Relaxed point defects in TaTiSi (Fmmm)

Each is one defect in a periodic cell, named by the atoms that it adds and removes. Nearby atoms may have rearranged, and its site needn't be the most stable one. Unless it was free, the lattice is the bulk crystal's, which may come from another functional.

One Ti vacancy (Si16Ta16Ti15), relaxed in r2SCAN:
47
Lattice="0 -8.6429 -4.9935 0 8.6429 -4.9935 8.7451 0 4.9935" pbc="T T T"
Ti 0 -1.395 -7.489
Ta 3 0.015 -7.497
Ti 0 1.39 -7.475
Si 2.173 -2.166 -6.238
Si 2.199 2.159 -6.242
Ta 3.033 -4.304 -4.993
Ti 0 -3.07 -4.993
Ti 4.364 -1.378 -4.993
Ta 1.374 0.005 -4.993
Ta 7.365 -0.021 -4.993
Ti 4.417 1.398 -4.993
Ti 0 2.914 -4.993
Ta 2.995 4.318 -4.993
Ti 0 5.712 -4.993
Si 2.115 -6.447 -3.765
Si 6.63 2.196 -3.765
Si 2.173 -2.166 -3.749
Si 6.549 -2.152 -3.745
Si 2.199 2.159 -3.745
Si 2.196 6.491 -3.745
Ti 4.373 -5.735 -2.497
Ta 1.381 -4.304 -2.458
Ta 7.365 -4.304 -2.536
Ti 4.373 -2.931 -2.497
Ti 0 -1.395 -2.498
Ta 3 0.015 -2.49
Ta 5.745 0.015 -2.503
Ti 0 1.39 -2.512
Ti 4.373 2.907 -2.497
Ta 1.381 4.339 -2.536
Ta 7.365 4.339 -2.458
Ti 4.373 5.712 -2.497
Si 6.63 -6.447 -1.229
Si 2.196 -2.152 -1.248
Si 6.572 -2.166 -1.244
Si 2.115 2.196 -1.229
Si 6.546 2.159 -1.248
Si 6.549 6.491 -1.248
Ta 5.712 -4.304 0
Ti 4.381 -1.378 0
Ta 1.38 -0.021 0
Ta 7.371 0.005 0
Ti 4.328 1.398 0
Ta 5.75 4.318 0
Si 6.572 -2.166 1.244
Si 6.546 2.159 1.248
Ta 5.745 0.015 2.503

One Ta vacancy (Si16Ta15Ti16), relaxed in r2SCAN:
47
Lattice="0 -8.6429 -4.9935 0 8.6429 -4.9935 8.7451 0 4.9935" pbc="T T T"
Ta 3.018 0 -7.456
Si 2.19 -2.183 -6.238
Si 2.19 2.183 -6.238
Ta 2.983 -4.388 -4.993
Ti 4.376 -1.384 -4.993
Ta 1.398 0 -4.993
Ta 7.505 0 -4.993
Ti 4.376 1.384 -4.993
Ta 2.983 4.388 -4.993
Si 2.131 -6.571 -3.762
Si 6.577 -2.151 -3.755
Si 6.577 2.151 -3.755
Si 2.131 6.571 -3.762
Si 2.19 -2.183 -3.749
Si 2.19 2.183 -3.749
Ti 4.355 -5.705 -2.512
Ta 1.394 -4.321 -2.497
Ta 7.368 -4.321 -2.497
Ti 4.355 -2.937 -2.481
Ti 8.729 -1.39 -2.455
Ta 3.018 0 -2.531
Ta 5.758 0 -2.525
Ti 8.729 1.39 -2.455
Ti 4.355 2.937 -2.481
Ta 1.394 4.321 -2.497
Ta 7.368 4.321 -2.497
Ti 4.355 5.705 -2.512
Si 6.55 -2.162 -1.25
Si 6.55 2.162 -1.25
Si 6.577 -6.492 -1.239
Si 2.131 -2.072 -1.232
Si 2.131 2.072 -1.232
Si 6.577 6.492 -1.239
Ti 8.73 -5.643 0
Ta 5.734 -4.328 0
Ti 8.743 -2.929 0
Ti 4.38 -1.393 0
Ta 7.371 0 0
Ti 4.38 1.393 0
Ti 8.743 2.929 0
Ta 5.734 4.328 0
Ti 8.73 5.643 0
Si 6.55 -2.162 1.25
Si 6.55 2.162 1.25
Ti 8.729 -1.39 2.455
Ta 5.758 0 2.525
Ti 8.729 1.39 2.455

One Si vacancy (Si15Ta16Ti16), relaxed in r2SCAN:
47
Lattice="0 -8.6429 -4.9935 0 8.6429 -4.9935 8.7451 0 4.9935" pbc="T T T"
Ti 0.002 -1.374 -7.489
Ta 2.975 0.032 -7.506
Ti 0.032 1.4 -7.487
Si 2.186 2.161 -6.265
Si 2.192 -2.161 -6.242
Ti 0.032 -5.721 -4.997
Ta 2.975 -4.353 -4.978
Ti 0.002 -2.948 -4.995
Ti 4.369 -1.378 -4.996
Ta 1.373 -0.001 -4.983
Ta 7.395 0.001 -4.996
Ti 4.375 1.395 -4.975
Ta 2.999 4.322 -4.983
Ti 0.003 5.7 -4.996
Si 2.186 -2.169 -3.745
Si 6.559 -2.161 -3.748
Si 2.186 2.161 -3.745
Si 6.583 2.161 -3.745
Si 2.186 6.491 -3.745
Ti 4.341 -5.721 -2.494
Ta 1.398 -4.353 -2.512
Ta 7.369 -4.324 -2.502
Ti 4.37 -2.948 -2.496
Ti 0.003 -1.378 -2.494
Ta 2.999 -0.001 -2.507
Ta 5.748 0.003 -2.502
Ti 4.375 2.926 -2.515
Ta 1.373 4.322 -2.507
Ta 7.395 4.32 -2.494
Ti 4.369 5.7 -2.494
Si 6.559 -6.481 -1.248
Si 2.18 -2.161 -1.248
Si 6.559 -2.161 -1.248
Si 2.186 2.161 -1.226
Si 6.559 2.16 -1.248
Si 6.559 6.482 -1.248
Ta 5.748 -4.324 0.005
Ti 4.37 -1.374 -0.001
Ta 1.398 0.032 0.015
Ta 7.369 0.003 0.005
Ti 4.341 1.4 -0.003
Ti 8.742 2.926 0.019
Ta 5.722 4.32 -0.002
Si 6.535 2.161 1.248
Si 6.559 -2.161 1.251
Ta 5.722 0.001 2.499
Ti 8.742 1.395 2.478
